Relaxed structures: Cu2Al3 with Pb on 2 of 12 Al sites

The cell and atoms relaxed within their starting symmetry. The learned potential PET-MAD chose the sites of any additives.

The crystal (Al5Cu4Pb), relaxed in r2SCAN:
{"group": "Cm", "cell": {"a": 12.914, "b": 4.128, "c": 7.249, "beta": 122.8}, "sites": [["Al", "2a", 0.0062, 0.5, 0.5113], ["Al", "2a", 0.0219, 0, 0.023], ["Al", "2a", 0.1461, 0, 0.489], ["Al", "2a", 0.1813, 0.5, 0.9994], ["Al", "2a", 0.3215, 0, 0.9693], ["Cu", "2a", 0.0496, 0.5, 0.2241], ["Cu", "2a", 0.0959, 0, 0.7703], ["Cu", "2a", 0.4098, 0.5, 0.2226], ["Cu", "2a", 0.4516, 0, 0.795], ["Pb", "2a", 0.3161, 0.5, 0.496]]}
